Relaxed surfaces of BeFe3Co2 (P4/mmm)

Miller indices refer to the conventional cell with roughly a = 2.8 Å, c = 8.1 Å. A slab's termination, or an adsorbate's site, needn't be the most stable one. Unless it was free, the lattice is the bulk crystal's, which may come from another functional.

A (001) slab (2 Be, 4 Co and 6 Fe atoms, net moment 24.5 μB), relaxed in r2SCAN with the first 5 atoms held:
12
Lattice="2.8526 0 0 0 2.8526 0 0 0 28.97" pbc="T T F"
Co 0 0 12.497
Fe 1.426 1.426 13.865
Be 0 0 15.105
Fe 1.426 1.426 16.344
Co 0 0 17.712
Be 0 0 7.227
Fe 1.426 1.426 8.288
Co 0 0 9.69
Fe 1.426 1.426 11.098
Fe 1.426 1.426 19.116
Co 0 0 20.557
Fe 1.426 1.426 21.879

A (110) slab (6 Be, 12 Co and 18 Fe atoms, net moment 71.9 μB), relaxed in r2SCAN:
36
Lattice="4.0341 0 0 0 8.0346 0 0 0 24.2254" pbc="T T F"
Be 0 0 7.004
Fe 2.017 1.283 7.117
Co 0 2.597 7.146
Fe 2.017 4.017 7.059
Co 0 5.438 7.146
Fe 2.017 6.752 7.117
Be 2.017 0 9.11
Fe 0 1.243 9.069
Co 2.017 2.616 9.106
Fe 0 4.017 9.066
Co 2.017 5.418 9.106
Fe 0 6.792 9.069
Be 0 0 11.082
Fe 2.017 1.239 11.116
Co 0 2.607 11.1
Fe 2.017 4.017 11.116
Co 0 5.427 11.1
Fe 2.017 6.796 11.116
Be 2.017 0 13.143
Fe 0 1.239 13.11
Co 2.017 2.607 13.125
Fe 0 4.017 13.109
Co 2.017 5.427 13.125
Fe 0 6.796 13.11
Be 0 0 15.115
Co 0 2.616 15.119
Co 0 5.418 15.119
Fe 2.017 1.243 15.156
Fe 2.017 4.017 15.159
Fe 2.017 6.792 15.156
Fe 0 1.283 17.109
Co 2.017 2.597 17.08
Co 2.017 5.438 17.08
Fe 0 6.752 17.109
Be 2.017 0 17.221
Fe 0 4.017 17.166

A (103) slab (6 Be, 12 Co and 18 Fe atoms, net moment 71.5 μB), relaxed in r2SCAN:
36
Lattice="2.8526 0 0 0 11.7384 0 0 0 24.0481" pbc="T T F"
Fe 1.426 3.793 7.14
Fe 1.426 11.541 7.052
Co 0 1.771 7.192
Fe 1.426 7.785 7.214
Be 0 9.696 7.199
Co 0 5.825 7.334
Fe 1.426 9.441 9.022
Co 0 11.428 9.032
Fe 1.426 1.709 9.082
Be 0 7.576 9.114
Co 0 3.713 9.154
Fe 1.426 5.692 9.189
Fe 1.426 7.389 10.995
Co 0 9.364 11.001
Fe 1.426 11.365 11.037
Co 0 1.627 11.092
Fe 1.426 3.605 11.124
Be 0 5.494 11.058
Fe 1.426 5.314 12.924
Be 0 3.425 12.99
Co 0 7.292 12.957
Fe 1.426 9.292 13.011
Co 0 11.294 13.047
Fe 1.426 1.53 13.053
Be 0 1.343 14.934
Fe 1.426 3.227 14.859
Co 0 5.207 14.894
Fe 1.426 7.211 14.966
Co 0 9.23 15.016
Fe 1.426 11.217 15.026
Co 0 3.095 16.714
Fe 1.426 1.134 16.834
Be 0 10.961 16.849
Fe 1.426 5.127 16.909
Co 0 7.148 16.857
Fe 1.426 9.117 16.996

A (102) slab (10 Be, 20 Co and 30 Fe atoms, net moment 119.2 μB), relaxed in r2SCAN:
60
Lattice="2.8526 0 0 0 19.7083 0 0 0 25.7693" pbc="T T F"
Be 0 19.641 7.289
Fe 1.426 17.848 7.542
Fe 1.426 7.981 7.562
Co 0 6.15 8.042
Co 0 15.957 8.009
Fe 1.426 13.962 8.216
Fe 1.426 4.125 8.262
Co 0 2.133 8.616
Co 0 12.008 8.626
Fe 1.426 10.043 8.916
Fe 1.426 0.205 8.962
Be 0 8.226 9.431
Be 0 18.085 9.408
Fe 1.426 6.376 9.903
Fe 1.426 16.232 9.852
Co 0 4.425 10.233
Co 0 14.279 10.206
Fe 1.426 2.452 10.528
Fe 1.426 12.296 10.513
Co 0 0.474 10.918
Co 0 10.317 10.896
Fe 1.426 8.394 11.308
Fe 1.426 18.251 11.285
Be 0 16.409 11.72
Be 0 6.55 11.765
Fe 1.426 4.71 12.186
Fe 1.426 14.568 12.151
Co 0 2.769 12.531
Co 0 12.623 12.514
Fe 1.426 0.798 12.885
Fe 1.426 10.652 12.885
Co 0 18.535 13.238
Co 0 8.682 13.255
Fe 1.426 6.737 13.619
Fe 1.426 16.595 13.584
Be 0 4.896 14.05
Be 0 14.755 14.004
Fe 1.426 3.054 14.484
Fe 1.426 12.911 14.461
Co 0 1.123 14.851
Co 0 10.988 14.873
Fe 1.426 18.853 15.241
Fe 1.426 9.009 15.256
Co 0 16.88 15.537
Co 0 7.026 15.563
Fe 1.426 5.072 15.918
Fe 1.426 14.929 15.866
Be 0 13.078 16.338
Be 0 3.22 16.362
Fe 1.426 1.391 16.807
Fe 1.426 11.262 16.854
Co 0 9.297 17.143
Co 0 19.171 17.154
Fe 1.426 17.179 17.507
Fe 1.426 7.343 17.553
Co 0 15.155 17.727
Co 0 5.348 17.761
Fe 1.426 3.457 18.227
Fe 1.426 13.324 18.207
Be 0 1.664 18.481
